Relaxed point defects in Ag2BeSiTe4 (I-4)

Each is one defect in a periodic cell, named by the atoms that it adds and removes. Nearby atoms may have rearranged, and its site needn't be the most stable one. Unless it was free, the lattice is the bulk crystal's, which may come from another functional.

Te in place of one Be atom (Ag12Be5Si6Te25, charge +2), loosely relaxed in r2SCAN:
48
Lattice="-9.3961 3.132 -5.724 -3.132 9.3961 5.724 3.132 9.3961 -5.724" pbc="T T T"
Ag -6.387 9.205 -8.803
Te -4.581 10.948 -7.522
Te -8.021 14.178 -7.451
Te -7.798 7.592 -7.099
Be -6.252 6.277 -5.743
Ag -3.189 9.395 -5.74
Te -6.371 12.508 -5.74
Te -7.546 4.696 -4.411
Te 1.293 7.85 -4.368
Te -1.418 11.005 -4.431
Te -7.519 17.191 -4.41
Te -4.931 7.797 -4.348
Te -4.689 14.203 -4.023
Te -7.876 10.747 -3.927
Ag -9.271 6.383 -3.064
Si -6.14 3.139 -3.005
Si -0.133 9.385 -2.968
Ag -3.122 6.288 -2.843
Si -0.002 15.651 -2.834
Si -6.262 15.752 -2.761
Si -6.216 9.258 -2.74
Ag -2.99 12.4 -2.685
Ag -9.567 12.657 -2.664
Te -1.596 1.823 -1.389
Te -4.683 4.461 -1.406
Te -1.564 8.065 -1.352
Te -7.825 14.356 -1.353
Te -7.858 7.957 -1.308
Te -10.977 10.693 -1.298
Te -4.655 10.67 -1.331
Te -1.618 14.368 -1.34
Te -4.64 17.07 -1.347
Be -3.166 3.124 -0.059
Ag -0.029 0.035 -0.003
Ag -0.015 6.199 -0.007
Ag -6.172 6.262 0.039
Be -9.358 9.393 -0.022
Be -3.105 9.371 0.018
Ag -6.175 12.566 -0.035
Be -3.164 15.687 0.018
Ag -0.083 12.576 0.066
Te -1.877 4.674 1.348
Te -7.968 10.926 1.28
Te -4.419 7.862 1.419
Te -1.823 10.947 1.396
Te -4.456 14.147 1.401
Ag -6.23 9.423 2.846
Si -3.143 12.549 2.864

Te in place of one Be atom (Ag12Be5Si6Te25, charge +3, atomic moments summing to 0.7 μB), loosely relaxed in r2SCAN:
48
Lattice="-9.3961 3.132 -5.724 -3.132 9.3961 5.724 3.132 9.3961 -5.724" pbc="T T T"
Ag -6.383 9.224 -8.79
Te -4.578 10.964 -7.52
Te -7.99 14.128 -7.44
Te -7.8 7.605 -7.099
Be -6.26 6.288 -5.748
Ag -3.181 9.404 -5.737
Te -6.36 12.493 -5.742
Te -7.557 4.712 -4.417
Te -4.93 7.802 -4.353
Te 1.309 7.842 -4.399
Te -1.396 10.999 -4.412
Te -7.538 17.193 -4.408
Te -4.711 14.217 -4.036
Te -7.892 10.759 -3.917
Si -6.14 3.175 -3.009
Ag -9.268 6.377 -3.037
Si -0.128 9.341 -2.976
Si -0.007 15.649 -2.853
Ag -3.128 6.288 -2.848
Si -6.197 9.269 -2.742
Ag -3.009 12.422 -2.708
Ag -9.57 12.653 -2.659
Si -6.289 15.757 -2.746
Te -1.591 1.819 -1.404
Te -4.677 4.464 -1.399
Te -4.635 17.074 -1.36
Te -7.854 7.98 -1.315
Te -1.565 8.049 -1.346
Te -10.979 10.684 -1.307
Te -4.658 10.692 -1.319
Te -7.831 14.351 -1.334
Te -1.614 14.362 -1.344
Be -3.156 3.109 -0.069
Ag -0.016 0.04 -0.022
Ag -0.019 6.194 0.013
Ag -6.182 6.257 0.033
Be -9.363 9.393 -0.014
Be -3.099 9.376 0.015
Ag -6.183 12.561 -0.007
Be -3.167 15.681 0.01
Ag -0.075 12.555 0.055
Te -7.986 10.927 1.301
Te -1.871 4.65 1.362
Te -4.426 7.862 1.403
Te -1.819 10.944 1.4
Te -4.457 14.149 1.401
Ag -6.224 9.42 2.844
Si -3.138 12.557 2.862

Te in place of one Be atom (Ag12Be5Si6Te25, charge +1, atomic moments summing to 0.7 μB), loosely relaxed in r2SCAN:
48
Lattice="-9.3961 3.132 -5.724 -3.132 9.3961 5.724 3.132 9.3961 -5.724" pbc="T T T"
Ag -6.417 9.409 -8.704
Te -4.249 10.914 -7.579
Te -7.821 13.867 -7.21
Te -7.827 7.63 -7.096
Te -6.799 11.432 -6.227
Ag -9.329 3.221 -5.748
Be -6.25 6.345 -5.732
Ag -2.992 9.335 -5.665
Ag -9.359 15.662 -5.693
Be -6.207 18.738 -5.719
Ag -9.421 9.359 -5.609
Ag -3.093 15.398 -5.425
Te -7.515 4.77 -4.362
Te 1.29 7.925 -4.443
Te -4.999 7.951 -4.381
Te -5.213 14.038 -4.384
Te -1.411 11.107 -4.331
Te -7.581 17.264 -4.34
Te -8.041 10.859 -3.674
Si -5.999 3.221 -3.052
Si -0.1 9.447 -2.958
Ag -3.159 6.44 -2.885
Ag -3.282 12.758 -2.944
Si -6.21 15.717 -2.857
Ag -9.291 6.333 -2.85
Si 0.004 15.625 -2.825
Si -6.291 9.324 -2.676
Ag -9.729 12.874 -2.47
Te -1.593 1.813 -1.409
Te -4.581 4.543 -1.411
Te -4.573 10.714 -1.426
Te -1.595 14.293 -1.361
Te -4.576 17.032 -1.414
Te -1.536 8.086 -1.345
Te -10.968 10.65 -1.284
Te -7.791 14.454 -1.304
Te -7.746 7.899 -1.167
Ag -6.063 12.612 -0.131
Be -3.136 3.122 -0.045
Be -3.11 9.388 0
Be -3.11 15.676 -0.029
Te -7.896 10.988 1.165
Te -1.825 4.59 1.447
Te -4.405 7.802 1.382
Te -1.855 11.01 1.378
Te -4.465 14.23 1.408
Ag -6.222 9.431 2.77
Si -3.178 12.603 2.857

Ag in place of one Te atom (Ag13Be6Si6Te23, charge +1), loosely relaxed in r2SCAN:
48
Lattice="-9.3961 3.132 -5.724 -3.132 9.3961 5.724 3.132 9.3961 -5.724" pbc="T T T"
Ag -6.235 9.4 -8.577
Te -7.798 7.613 -7.092
Te -4.664 11.222 -7.052
Te -7.823 13.891 -7.103
Be -6.399 12.378 -5.873
Be -6.235 6.263 -5.784
Ag -9.399 3.152 -5.714
Ag -9.4 9.424 -5.715
Ag -3.115 9.354 -5.689
Be -6.296 18.795 -5.717
Te -7.569 4.735 -4.371
Te -1.296 10.947 -4.37
Ag -4.903 13.91 -4.446
Te -4.931 7.781 -4.348
Te 1.34 7.803 -4.335
Te -7.589 11.011 -4.295
Te -7.552 17.223 -4.324
Si -6.146 15.529 -2.996
Si -6.262 3.154 -2.888
Ag -9.39 6.266 -2.899
Si -6.243 9.372 -2.869
Ag -3.159 6.239 -2.818
Si 0.003 9.364 -2.842
Ag -2.98 12.441 -2.778
Ag -9.44 12.567 -2.833
Ag -3.173 18.789 -2.807
Te -7.813 14.336 -1.452
Te -1.594 1.813 -1.389
Te -7.883 8.066 -1.373
Te -1.617 8.083 -1.365
Te -10.947 10.734 -1.374
Te -4.7 10.781 -1.401
Te -1.631 14.376 -1.417
Te -4.715 16.956 -1.411
Te -4.698 4.435 -1.317
Ag -6.162 6.346 -0.095
Be -3.106 3.119 0.008
Be -3.146 9.449 -0.015
Ag -6.298 12.556 0.017
Ag -0.027 12.591 0.014
Be -3.168 15.69 0.003
Te -1.816 4.69 1.378
Te -4.463 7.908 1.409
Te -8.081 10.939 1.391
Te -1.819 10.973 1.377
Te -4.473 14.132 1.392
Si -3.128 6.288 2.847
Si -3.137 12.555 2.867

Ag in place of one Te atom (Ag13Be6Si6Te23, charge -1), loosely relaxed in r2SCAN:
48
Lattice="-9.3961 3.132 -5.724 -3.132 9.3961 5.724 3.132 9.3961 -5.724" pbc="T T T"
Ag -6.357 9.27 -8.725
Ag -6.319 15.679 -8.515
Te -4.687 11.017 -7.305
Te -7.864 7.622 -7.072
Te -7.733 13.801 -7.002
Be -6.008 12.378 -5.891
Be -6.329 6.264 -5.704
Ag -9.409 9.498 -5.682
Be -6.315 18.766 -5.746
Ag -3.17 9.509 -5.567
Ag -3.318 15.312 -5.607
Te -7.509 11.045 -4.367
Ag -5.471 14.027 -4.426
Te -7.564 17.22 -4.36
Te -7.616 4.725 -4.286
Te -4.993 7.822 -4.334
Te 1.317 7.866 -4.339
Te -1.313 11.084 -4.271
Ag -3.327 12.816 -3.203
Si -6.239 3.085 -2.905
Ag -3.167 6.277 -2.872
Ag -9.34 12.618 -2.873
Si -6.293 9.411 -2.843
Si 0.013 9.46 -2.827
Si -6.097 15.703 -2.787
Te -10.917 10.742 -1.455
Te -4.647 10.842 -1.513
Te -1.679 14.375 -1.477
Te -1.589 1.793 -1.416
Te -4.666 4.425 -1.397
Te -1.629 8.111 -1.407
Te -7.883 14.461 -1.354
Te -7.822 8.032 -1.299
Te -4.677 17.182 -1.233
Be -3.202 9.455 -0.066
Ag -6.282 12.581 -0.083
Be -3.114 3.118 -0.023
Ag -12.489 12.529 -0.018
Ag -0.044 12.587 -0.049
Be -3.15 15.759 -0.022
Te -4.536 7.807 1.275
Te -8.059 10.942 1.295
Te -1.806 4.699 1.367
Te -1.842 10.96 1.358
Te -4.461 14.152 1.352
Si -3.164 6.303 2.811
Ag -6.27 9.387 2.821
Si -3.151 12.561 2.843

Ag in place of one Te atom (Ag13Be6Si6Te23, charge -3), loosely relaxed in r2SCAN:
48
Lattice="-9.3961 3.132 -5.724 -3.132 9.3961 5.724 3.132 9.3961 -5.724" pbc="T T T"
Ag -6.624 9.409 -8.682
Ag -6.405 15.569 -8.289
Te -4.698 11.051 -7.34
Te -7.889 7.592 -7.026
Te -7.433 13.895 -6.37
Be -0.073 12.484 -5.793
Ag -9.329 21.807 -5.754
Ag -3.25 9.382 -5.678
Ag -9.36 15.837 -5.717
Be -6.371 6.227 -5.643
Ag -9.426 9.512 -5.6
Be -5.734 12.313 -5.643
Ag -3.175 15.049 -5.241
Te 1.211 7.812 -4.529
Te -1.407 11.009 -4.465
Te -7.688 4.699 -4.253
Te -4.992 7.753 -4.285
Te -7.401 10.948 -4.278
Ag -5.561 14.12 -4.338
Te -7.69 17.519 -4.259
Ag -3.4 12.757 -3.576
Si -6.211 3.106 -2.914
Ag -2.998 6.369 -2.86
Si 0.223 9.667 -2.867
Ag -9.232 12.646 -2.905
Si -6.299 15.834 -2.893
Ag -3.144 18.738 -2.902
Si -6.258 9.308 -2.716
Te -1.662 14.24 -1.581
Te -4.628 4.496 -1.477
Te -10.84 10.716 -1.524
Te -4.543 10.755 -1.507
Te -1.583 1.763 -1.411
Te -1.497 8.163 -1.404
Te -7.887 14.497 -1.312
Te -4.704 17.077 -1.319
Te -7.755 7.925 -1.156
Ag -6.181 12.568 -0.185
Be -3.101 15.626 -0.169
Be -3.1 9.372 -0.061
Be -9.399 9.39 -0.014
Te -4.464 7.761 1.299
Te -8 10.986 1.264
Te -4.427 14.122 1.337
Te -1.776 4.579 1.407
Te -1.787 10.97 1.356
Si -3.121 6.222 2.816
Si -3.143 12.516 2.846

Ag in place of one Te atom (Ag13Be6Si6Te23, charge -2, atomic moments summing to 0.6 μB), loosely relaxed in r2SCAN:
48
Lattice="-9.3961 3.132 -5.724 -3.132 9.3961 5.724 3.132 9.3961 -5.724" pbc="T T T"
Ag -6.448 9.342 -8.696
Ag -6.279 15.651 -8.407
Te -4.652 10.987 -7.294
Te -7.849 7.589 -7.054
Te -7.571 13.79 -6.783
Be -5.979 12.258 -5.821
Be -6.328 6.224 -5.673
Be -0.026 12.486 -5.737
Ag -9.365 15.716 -5.726
Be -6.28 18.761 -5.721
Ag -9.342 21.86 -5.725
Ag -9.411 9.442 -5.638
Ag -3.152 9.394 -5.606
Ag -3.206 15.237 -5.412
Ag -5.538 14.064 -4.522
Te 1.272 7.847 -4.378
Te -7.628 4.697 -4.259
Te -4.992 7.783 -4.314
Te -7.488 10.973 -4.31
Te -1.411 11.085 -4.321
Te -7.615 17.334 -4.305
Ag -3.218 13.111 -3.503
Si -6.215 3.082 -2.885
Ag -3.101 6.295 -2.872
Ag -9.306 12.624 -2.873
Si -6.182 15.69 -2.858
Ag -3.129 18.772 -2.866
Si -6.255 9.362 -2.769
Si 0.044 9.54 -2.801
Te -10.859 10.727 -1.459
Te -4.566 10.803 -1.538
Te -1.622 14.326 -1.459
Te -1.571 1.777 -1.38
Te -4.627 4.451 -1.429
Te -1.59 8.086 -1.374
Te -7.872 14.431 -1.316
Te -4.673 17.081 -1.289
Te -7.76 7.982 -1.201
Be -3.162 9.411 -0.06
Ag -6.209 12.528 -0.114
Be -3.115 15.701 -0.046
Te -4.485 7.804 1.325
Te -8.02 10.948 1.307
Te -1.791 4.623 1.418
Te -1.812 10.955 1.357
Te -4.435 14.122 1.353
Si -3.121 6.271 2.842
Si -3.137 12.53 2.855

Be in place of one Te atom (Ag12Be7Si6Te23, charge +2), loosely relaxed in r2SCAN:
48
Lattice="-9.3961 3.132 -5.724 -3.132 9.3961 5.724 3.132 9.3961 -5.724" pbc="T T T"
Ag -6.093 9.133 -8.781
Te -4.645 11.034 -7.269
Te -7.834 13.864 -7.15
Te -7.806 7.692 -7.1
Be -6.445 12.148 -6.274
Ag -3.087 9.322 -5.758
Ag -9.369 15.798 -5.738
Be -6.176 18.731 -5.681
Be -6.414 6.332 -5.597
Te -1.272 10.92 -4.457
Te -4.95 7.86 -4.366
Te -7.292 16.965 -4.395
Te -7.668 4.718 -4.307
Te 1.37 7.73 -4.314
Te -7.303 11.483 -4.117
Si -6.259 3.132 -2.938
Si 0.027 9.363 -2.933
Si -6.213 9.472 -2.912
Ag -9.417 6.311 -2.844
Ag -3.195 6.272 -2.791
Ag -2.793 12.405 -2.762
Si -6.062 15.309 -2.803
Ag -3.2 18.817 -2.811
Ag -9.656 12.58 -2.731
Be -5.995 13.029 -2.639
Te -7.805 8.133 -1.467
Te -1.553 1.788 -1.38
Te -4.693 4.373 -1.361
Te -1.673 8.21 -1.416
Te -4.652 10.905 -1.435
Te -1.598 14.397 -1.417
Te -4.661 16.911 -1.391
Te -10.911 10.634 -1.308
Te -8.031 14.446 -1.35
Ag -5.718 6.677 -0.501
Ag -0.333 6.161 -0.317
Ag -6.36 12.65 -0.19
Be -3.083 3.102 -0.034
Be -3.152 15.673 0.021
Ag 0.003 18.737 -0.006
Be -3.054 9.56 0.096
Te -8.018 10.97 1.334
Te -1.831 4.667 1.388
Te -4.39 8.007 1.438
Te -1.754 11.098 1.39
Te -4.514 14.137 1.376
Si -3.107 6.3 2.841
Si -3.162 12.591 2.886

Be in place of one Te atom (Ag12Be7Si6Te23, charge +4), loosely relaxed in r2SCAN:
48
Lattice="-9.3961 3.132 -5.724 -3.132 9.3961 5.724 3.132 9.3961 -5.724" pbc="T T T"
Ag -6.396 9.271 -8.66
Si -3.164 12.46 -8.634
Te -4.669 10.932 -7.256
Te -7.722 13.705 -7.249
Te -7.881 7.574 -7.116
Be -6.53 11.919 -6.204
Be -6.398 6.267 -5.712
Ag -9.138 15.193 -5.489
Ag -3.248 9.479 -5.434
Te -7.648 17.212 -4.456
Te -7.618 4.615 -4.413
Te 1.308 7.739 -4.422
Te -1.204 10.905 -4.423
Te -4.994 7.71 -4.336
Te -7.631 11.004 -4.317
Ag -9.355 6.183 -2.959
Ag -9.538 12.549 -2.954
Si -6.324 9.328 -2.918
Si -0.031 9.266 -2.902
Ag -3.293 6.166 -2.76
Be -2.878 16.284 -2.794
Ag -2.862 12.091 -2.682
Si -6.529 15.854 -2.733
Te -1.855 14.445 -1.67
Te -1.598 1.783 -1.426
Te -7.935 8.008 -1.418
Te -1.691 8.032 -1.425
Te -10.952 10.711 -1.392
Te -4.847 10.784 -1.423
Te -7.97 14.331 -1.436
Te -4.767 17.041 -1.36
Te -4.797 4.354 -1.301
Ag -6.087 6.459 -0.2
Be -3.158 9.573 -0.244
Be -3.098 3.117 -0.084
Be -9.398 9.407 -0.053
Ag -0.064 18.751 -0.057
Ag -0.008 6.327 -0.023
Ag -6.364 12.62 -0.005
Be -3.265 15.636 0.12
Te -1.745 4.605 1.305
Te -8.072 10.92 1.316
Te -1.922 10.948 1.308
Te -4.39 7.842 1.415
Te -4.587 14.123 1.41
Si -2.995 6.173 2.809
Ag -6.308 9.458 2.843
Si -3.2 12.55 2.819

Be in place of one Te atom (Ag12Be7Si6Te23, charge -2), loosely relaxed in r2SCAN:
48
Lattice="-9.3961 3.132 -5.724 -3.132 9.3961 5.724 3.132 9.3961 -5.724" pbc="T T T"
Ag -6.586 9.525 -8.623
Ag -6.325 15.484 -8.412
Te -4.692 11.088 -7.229
Te -7.835 7.572 -7.063
Te -7.215 14.046 -6.178
Be -6.268 6.203 -5.737
Ag -3.155 9.328 -5.719
Be -0.075 12.47 -5.725
Be -6.284 18.774 -5.715
Ag -9.375 21.816 -5.716
Ag -9.386 9.45 -5.631
Ag -9.437 15.854 -5.631
Be -5.651 12.37 -5.453
Ag -3.291 15.286 -5.408
Te 1.148 7.872 -4.459
Be -5.495 14.392 -4.522
Te -1.494 11.055 -4.369
Te -7.604 4.675 -4.32
Te -4.951 7.729 -4.316
Te -7.375 10.932 -4.271
Te -7.702 17.507 -4.223
Ag -3.731 12.899 -4.004
Si -6.272 15.75 -3.01
Si -6.215 3.088 -2.882
Ag -9.286 12.541 -2.923
Si 0.011 15.589 -2.869
Ag -3.043 6.309 -2.837
Si 0.147 9.691 -2.782
Si -6.219 9.28 -2.729
Te -1.699 14.226 -1.588
Te -10.874 10.704 -1.469
Te -4.545 10.725 -1.495
Te -1.588 1.769 -1.377
Te -4.652 4.481 -1.413
Te -1.512 8.116 -1.387
Te -7.806 14.38 -1.429
Te -4.698 17.001 -1.406
Te -7.818 7.923 -1.211
Be -3.109 9.349 -0.053
Ag -6.171 12.5 -0.114
Be -3.117 15.626 -0.133
Te -4.443 7.757 1.337
Te -8.005 10.955 1.306
Te -1.761 4.565 1.43
Te -1.804 10.934 1.368
Te -4.436 14.105 1.354
Ag -6.243 9.354 2.841
Si -3.141 12.509 2.858

Be in place of one Te atom (Ag12Be7Si6Te23, charge -4), relaxed in r2SCAN:
48
Lattice="-9.3961 3.132 -5.724 -3.132 9.3961 5.724 3.132 9.3961 -5.724" pbc="T T T"
Ag -6.723 9.66 -8.397
Ag -6.171 15.729 -8.366
Te -4.685 11.232 -7.167
Te -7.909 7.523 -7.014
Te -7.297 14.107 -6.386
Ag -3.046 9.411 -5.837
Be -6.203 6.216 -5.75
Ag -9.383 9.627 -5.724
Ag -9.404 15.841 -5.614
Be -5.749 12.579 -5.46
Be -6.391 18.514 -5.448
Ag -2.991 14.888 -5.174
Be -5.426 14.721 -4.786
Te -4.939 7.864 -4.494
Te 1.186 7.88 -4.503
Te -7.36 11.044 -4.433
Te -1.442 11.13 -4.392
Te -7.562 4.769 -4.27
Te -7.918 17.488 -3.94
Ag -4.092 12.872 -3.719
Si -6.34 15.648 -3.057
Ag -3.112 6.384 -3.035
Ag -9.3 12.447 -2.982
Si -6.18 3.136 -2.868
Si 0.155 9.713 -2.852
Si -6.478 9.219 -2.778
Te -4.617 10.761 -1.661
Te -1.634 14.23 -1.606
Te -4.498 4.48 -1.472
Te -1.574 8.161 -1.532
Te -4.698 16.92 -1.466
Te -1.536 1.685 -1.394
Te -10.745 10.574 -1.388
Te -7.872 14.294 -1.422
Te -7.897 7.468 -0.439
Be -3.145 9.432 -0.192
Be -3.087 15.611 -0.171
Ag -6.217 12.421 -0.133
Be -3.089 3.067 -0.021
Ag -12.35 12.393 0.023
Te -4.386 7.742 1.286
Te -8.077 10.892 1.35
Te -1.81 10.899 1.332
Te -4.426 14.068 1.308
Te -1.654 4.636 1.396
Si -3.044 6.223 2.848
Ag -6.22 9.29 2.807
Si -3.137 12.475 2.83

Be in place of one Te atom (Ag12Be7Si6Te23, charge +1, atomic moments summing to 0.5 μB), loosely relaxed in r2SCAN:
48
Lattice="-9.3961 3.132 -5.724 -3.132 9.3961 5.724 3.132 9.3961 -5.724" pbc="T T T"
Ag -6.116 9.173 -8.728
Te -7.868 13.931 -7.27
Te -4.683 11.101 -7.233
Te -7.795 7.682 -7.057
Be -6.456 12.316 -6.305
Ag -3.188 9.285 -5.759
Ag -9.362 21.847 -5.758
Be -6.188 18.672 -5.661
Be -6.359 6.339 -5.561
Te -1.326 10.907 -4.504
Te -7.644 4.702 -4.326
Te 1.377 7.735 -4.326
Te -4.934 7.81 -4.263
Te -7.362 16.989 -4.346
Te -7.259 11.688 -4.198
Si 0.003 9.378 -2.981
Si -6.254 3.107 -2.945
Ag -9.371 6.344 -2.882
Si -6.315 9.443 -2.882
Ag -3.131 6.234 -2.773
Ag -2.822 12.389 -2.766
Ag -9.594 12.563 -2.774
Si -6.068 15.342 -2.796
Ag -3.186 18.811 -2.821
Be -5.973 13.082 -2.708
Te -1.535 1.787 -1.385
Te -4.668 4.352 -1.385
Te -1.659 8.226 -1.418
Te -4.654 10.854 -1.425
Te -1.613 14.394 -1.433
Te -4.664 16.936 -1.38
Te -7.817 7.998 -1.321
Te -10.867 10.617 -1.331
Te -8.023 14.461 -1.327
Ag -5.748 6.555 -0.371
Ag -0.324 6.187 -0.314
Ag -6.358 12.629 -0.233
Be -3.091 3.079 -0.038
Ag 0.021 12.652 -0.037
Be -3.151 15.681 0.013
Be -3.073 9.568 0.079
Te -8.018 10.945 1.322
Te -1.839 4.665 1.372
Te -4.371 8 1.447
Te -1.744 11.079 1.403
Te -4.492 14.12 1.374
Si -3.099 6.294 2.846
Si -3.133 12.599 2.887

Be in place of one Te atom (Ag12Be7Si6Te23, charge +3, atomic moments summing to 0.6 μB), loosely relaxed in r2SCAN:
48
Lattice="-9.3961 3.132 -5.724 -3.132 9.3961 5.724 3.132 9.3961 -5.724" pbc="T T T"
Ag -6.307 9.247 -8.626
Te -4.646 11.001 -7.234
Te -7.714 13.734 -7.194
Te -7.844 7.516 -7.142
Be -6.542 11.916 -6.205
Be -6.203 6.195 -5.903
Ag -3.314 9.6 -5.315
Ag -8.969 15.079 -5.187
Te -7.541 4.652 -4.501
Te -4.986 7.689 -4.364
Te -7.517 17.245 -4.39
Te 1.37 7.75 -4.346
Te -7.653 10.943 -4.346
Te -1.209 10.965 -4.329
Be -3.572 16.085 -3.066
Si -6.277 3.09 -2.96
Ag -9.348 6.154 -3.012
Ag -9.418 12.698 -2.998
Si -6.34 9.276 -2.933
Si -0.006 9.279 -2.865
Si -5.955 15.851 -2.931
Ag -3.264 6.155 -2.792
Ag -3.202 18.669 -2.836
Ag -2.802 12.078 -2.474
Te -2.086 14.596 -1.769
Te -7.658 14.397 -1.618
Te -1.653 1.79 -1.461
Te -10.968 10.766 -1.469
Te -7.978 7.988 -1.431
Te -1.659 8 -1.41
Te -4.855 10.698 -1.415
Te -4.837 4.397 -1.3
Te -4.796 17.272 -1.097
Be -3.228 9.422 -0.181
Be -3.142 3.133 -0.095
Be -9.446 9.444 -0.089
Ag -0.034 6.2 -0.019
Ag -6.273 6.37 -0.031
Ag -6.358 12.587 -0.037
Be -3.263 15.744 0.129
Te -8.046 10.899 1.324
Te -1.964 10.944 1.261
Te -1.843 4.615 1.364
Te -4.497 7.869 1.376
Te -4.568 14.129 1.381
Si -3.125 6.247 2.813
Si -3.213 12.54 2.8
Ag -3.199 9.393 5.658

Be in place of one Te atom (Ag12Be7Si6Te23, charge -1, atomic moments summing to 0.6 μB), relaxed in r2SCAN:
48
Lattice="-9.3961 3.132 -5.724 -3.132 9.3961 5.724 3.132 9.3961 -5.724" pbc="T T T"
Ag -6.528 9.514 -8.573
Ag -6.277 15.549 -8.429
Te -4.632 11.06 -7.184
Te -7.824 7.567 -7.054
Te -7.342 13.977 -6.384
Be -6.245 6.21 -5.725
Be 0.002 12.474 -5.71
Be -6.287 18.793 -5.72
Ag -9.356 9.444 -5.626
Ag -3.061 9.364 -5.634
Be -5.709 12.367 -5.499
Ag -3.35 15.249 -5.436
Be -5.601 14.379 -4.583
Te 1.219 7.875 -4.435
Te -7.578 4.689 -4.297
Te -4.918 7.747 -4.307
Te -7.391 10.943 -4.274
Te -1.402 11.101 -4.261
Te -7.709 17.494 -4.253
Ag -3.852 12.887 -3.961
Si -6.303 15.748 -3.012
Si -6.193 3.086 -2.874
Ag -9.298 12.543 -2.915
Si 0.005 15.613 -2.882
Ag -3.07 6.248 -2.836
Si 0.051 9.516 -2.802
Si -6.206 9.297 -2.74
Te -1.706 14.252 -1.591
Te -10.885 10.717 -1.467
Te -4.538 10.77 -1.526
Te -1.581 1.757 -1.389
Te -4.644 4.449 -1.361
Te -1.54 8.083 -1.362
Te -7.809 14.374 -1.424
Te -4.704 16.996 -1.421
Te -7.803 7.955 -1.204
Ag -6.178 12.504 -0.107
Be -3.133 15.632 -0.118
Be -3.128 9.398 -0.042
Ag -12.47 12.469 -0.003
Ag -0.054 12.723 0.067
Te -4.459 7.754 1.3
Te -7.999 10.952 1.311
Te -1.737 4.601 1.431
Te -1.793 10.944 1.374
Te -4.43 14.108 1.36
Ag -6.238 9.34 2.827
Si -3.13 12.511 2.865

Be in place of one Te atom (Ag12Be7Si6Te23, charge -3, atomic moments summing to 0.5 μB), relaxed in r2SCAN:
48
Lattice="-9.3961 3.132 -5.724 -3.132 9.3961 5.724 3.132 9.3961 -5.724" pbc="T T T"
Ag -6.559 9.517 -8.594
Si -3.091 12.498 -8.57
Ag -6.23 15.613 -8.402
Te -4.7 11.108 -7.191
Te -7.864 7.562 -7.065
Te -7.151 14.101 -6.258
Be -6.292 6.203 -5.723
Ag -3.115 9.327 -5.748
Be -0.064 12.477 -5.728
Be -6.269 18.726 -5.686
Ag -9.36 21.805 -5.708
Ag -9.362 15.821 -5.648
Be -5.716 12.375 -5.397
Ag -3.271 15.218 -5.248
Be -5.41 14.403 -4.58
Te -4.988 7.783 -4.351
Te 1.165 7.849 -4.448
Te -1.466 11.052 -4.37
Te -7.616 4.685 -4.296
Te -7.467 10.959 -4.347
Te -7.679 17.482 -4.173
Ag -3.828 12.777 -3.921
Si -6.24 15.658 -3.042
Ag -3.11 6.304 -2.894
Ag -9.311 12.56 -2.928
Si 0.032 15.61 -2.863
Ag -3.113 18.732 -2.882
Si -6.295 9.334 -2.771
Si 0.159 9.68 -2.778
Te -1.653 14.22 -1.578
Te -1.567 8.116 -1.457
Te -4.576 10.763 -1.542
Te -1.584 1.758 -1.378
Te -4.65 4.499 -1.393
Te -10.839 10.69 -1.444
Te -7.86 14.385 -1.401
Te -4.691 16.954 -1.422
Te -7.71 7.931 -1.117
Be -3.131 9.369 -0.098
Ag -6.213 12.505 -0.124
Be -3.096 15.615 -0.141
Ag -0.046 6.337 0.035
Te -4.422 7.773 1.328
Te -1.81 10.942 1.33
Te -8.025 10.957 1.34
Te -4.44 14.101 1.34
Te -1.749 4.58 1.432
Si -3.148 12.5 2.839

Si in place of one Te atom (Ag12Be6Si7Te23, charge -1, atomic moments summing to 0.5 μB), relaxed in r2SCAN:
48
Lattice="-9.3961 3.132 -5.724 -3.132 9.3961 5.724 3.132 9.3961 -5.724" pbc="T T T"
Ag -6.271 9.418 -8.595
Si -3.119 12.515 -8.562
Ag -6.221 15.705 -8.475
Te -7.809 7.589 -7.111
Te -4.741 11.215 -7.097
Te -7.799 13.843 -7.066
Be -6.271 6.245 -5.728
Ag -3.118 9.4 -5.747
Be -6.254 12.567 -5.653
Ag -9.389 15.696 -5.732
Be -6.239 18.721 -5.71
Ag -3.217 15.275 -5.245
Te -4.956 7.82 -4.359
Te 1.304 7.822 -4.363
Si -5.165 14.049 -4.406
Te -7.586 4.727 -4.297
Te -7.608 10.954 -4.331
Te -1.346 11.023 -4.341
Te -7.583 17.24 -4.313
Ag -3.205 12.997 -3.273
Si -6.218 15.524 -2.964
Ag -3.144 6.272 -2.876
Si 0.004 9.435 -2.879
Ag -9.388 12.554 -2.858
Ag -3.117 18.737 -2.877
Si -6.265 9.388 -2.831
Te -4.594 10.834 -1.551
Te -1.575 1.778 -1.397
Te -4.659 4.478 -1.365
Te -1.594 8.087 -1.412
Te -10.878 10.701 -1.382
Te -7.862 14.335 -1.368
Te -1.584 14.357 -1.409
Te -4.711 16.961 -1.415
Te -7.713 7.986 -1.218
Be -3.149 9.453 -0.094
Be -3.122 3.111 -0.026
Ag -0.022 6.258 0
Ag -12.478 12.509 0.015
Ag -6.235 12.485 -0.036
Be -3.151 15.688 -0.048
Te -4.434 7.824 1.311
Te -1.783 4.647 1.407
Te -8.063 10.932 1.381
Te -1.811 10.941 1.352
Te -4.45 14.115 1.362
Si -3.099 6.286 2.849
Si -3.129 12.524 2.843
